Relaxed structures: P-3m1 La2O3(0001) on P-3m1 SrMg2Sb2(0001)

4 cells of La2O3(0001) on 3 of SrMg2Sb2(0001), with [2-1-10] along [1-100]; the film is strained by +4.0% and +4.0% in the plane and −5.4% along its normal. The learned potential PET-MAD placed the film on the substrate, for up to three pairs of terminations. DFT then relaxed up to 6 Å on each side of the interface, with the rest of the substrate held and the rest of the film rigid, and the same atoms of each slab alone.

The interface (24 La, 18 Mg, 36 O, 18 Sb and 9 Sr atoms), relaxed in r2SCAN+rVV10:
105
Lattice="0 8.1642 0 -7.0704 -4.0821 0 0 0 53.76" pbc="T T F"
Mg -4.717 -2.717 7.458
Mg -2.361 1.365 7.458
Mg -0.004 5.447 7.458
Sb -2.359 -1.358 8.013
Sb -4.715 2.724 8.013
Sb -0.002 2.724 8.013
Sr -7.068 -4.08 10.12
Sr -4.711 0.002 10.12
Sr -2.354 4.084 10.12
Sb -4.714 -2.721 12.111
Sb -2.357 1.361 12.111
Sb 0 5.443 12.111
Mg -2.357 -1.361 13.007
Mg -4.714 2.721 13.007
Mg 0 2.721 13.007
Mg -4.714 -2.721 15.011
Mg -2.357 1.361 15.011
Mg 0 5.443 15.011
Sb -2.357 -1.361 15.908
Sb -4.714 2.721 15.908
Sb 0 2.721 15.908
Sr -4.714 0 17.921
Sr 0 0 17.921
Sr -2.357 4.082 17.921
Sb -4.714 -2.721 19.935
Sb -2.357 1.361 19.935
Sb 0 5.443 19.935
Mg -2.357 -1.361 20.832
Mg -4.714 2.721 20.832
Mg 0 2.721 20.832
Mg -4.714 -2.721 22.835
Mg -2.357 1.361 22.835
Mg 0 5.443 22.835
Sb -2.357 -1.361 23.732
Sb -4.714 2.721 23.732
Sb 0 2.721 23.732
Sr -4.633 0.01 25.74
Sr -0.051 0.068 25.743
Sr -2.387 4.007 25.742
Sb -0.001 5.449 27.52
Sb -4.713 5.441 27.649
Sb -2.355 1.363 28.353
Mg -6.772 -1.117 28.648
Mg -5.039 2.843 28.633
Mg -2.3 6.447 28.644
O -6.203 -0.857 30.545
O -5.542 3.211 30.528
O -2.36 5.856 30.552
La -6.95 -3.07 31.244
La -3.855 -0.517 31.243
La -7.065 1.374 31.226
La -3.271 3.673 31.25
O -2.366 1.373 31.789
O -4.728 5.402 32.475
O -5.126 1.001 32.705
O -1.293 3.967 32.708
O -0.614 7.343 32.692
La -2.339 1.385 34.148
La -5.94 -0.62 34.23
La -5.88 3.358 34.23
La -2.287 5.487 34.233
O -3.516 -0.643 34.734
O -0.009 1.38 34.751
O -3.507 3.405 34.753
O -7.063 1.38 34.938
O -5.881 -0.66 36.623
O -2.346 1.381 36.623
O -5.881 3.422 36.623
O -2.346 5.463 36.623
La -7.058 -2.7 37.214
La -3.523 -0.659 37.214
La -7.058 1.382 37.214
La -3.523 3.423 37.214
O -4.702 -2.705 38.611
O -1.167 -0.664 38.611
O -4.702 1.377 38.611
O -1.167 3.418 38.611
La -5.879 -0.658 40.006
La -2.344 1.383 40.006
La -5.879 3.424 40.006
La -2.344 5.465 40.006
O -7.059 -2.7 40.6
O -3.523 -0.659 40.6
O -7.059 1.382 40.6
O -3.523 3.423 40.6
O -5.877 -0.659 42.364
O -2.342 1.382 42.364
O -5.877 3.423 42.364
O -2.342 5.464 42.364
La -7.059 -2.703 42.97
La -3.524 -0.662 42.97
La -7.059 1.379 42.97
La -3.524 3.42 42.97
O -4.693 -2.697 44.336
O -1.158 -0.656 44.336
O -4.693 1.385 44.336
O -1.158 3.426 44.336
La -5.879 -0.662 45.777
La -2.344 1.379 45.777
La -5.879 3.42 45.777
La -2.344 5.461 45.777
O -7.057 -2.7 46.298
O -3.522 -0.659 46.298
O -7.057 1.382 46.298
O -3.522 3.423 46.298

The strained slab of P-3m1 La2O3(0001) alone (24 La and 36 O atoms), relaxed in r2SCAN+rVV10:
60
Lattice="0 8.1642 0 -7.0704 -4.0821 0 0 0 30.24" pbc="T T F"
O -5.881 3.427 7.242
O -5.831 -0.655 7.987
O -2.372 1.342 7.985
O -2.372 5.513 7.987
La -6.975 -2.843 8.16
La -6.974 1.534 8.16
La -3.695 3.428 8.16
La -3.525 -0.654 8.451
O -4.912 1.749 9.518
O -4.912 5.106 9.518
O -0.75 7.511 9.517
O -1.169 3.427 9.912
La -6.023 -0.655 10.998
La -2.276 1.508 10.998
La -2.276 5.346 10.998
La -5.882 3.427 11.074
O -3.525 -0.655 11.163
O -0.011 1.423 11.696
O -3.482 3.427 11.696
O -0.011 5.431 11.695
O -5.882 -0.655 13.443
O -2.347 1.386 13.443
O -5.882 3.427 13.443
O -2.347 5.468 13.443
La -7.059 -2.695 14.035
La -3.524 -0.654 14.035
La -7.059 1.387 14.035
La -3.524 3.428 14.035
O -4.703 -2.7 15.431
O -1.168 -0.659 15.431
O -4.703 1.382 15.431
O -1.168 3.423 15.431
La -5.88 -0.653 16.826
La -2.345 1.388 16.826
La -5.88 3.429 16.826
La -2.345 5.47 16.826
O -7.06 -2.696 17.421
O -3.525 -0.655 17.421
O -7.06 1.387 17.421
O -3.525 3.428 17.421
O -5.878 -0.654 19.185
O -2.343 1.387 19.185
O -5.878 3.428 19.185
O -2.343 5.469 19.185
La -7.06 -2.698 19.79
La -3.525 -0.657 19.79
La -7.06 1.384 19.79
La -3.525 3.425 19.79
O -4.694 -2.692 21.157
O -1.159 -0.651 21.157
O -4.694 1.39 21.157
O -1.159 3.431 21.157
La -5.881 -0.657 22.597
La -2.345 1.384 22.597
La -5.881 3.425 22.597
La -2.345 5.466 22.597
O -7.058 -2.696 23.119
O -3.523 -0.655 23.119
O -7.058 1.387 23.119
O -3.523 3.428 23.119
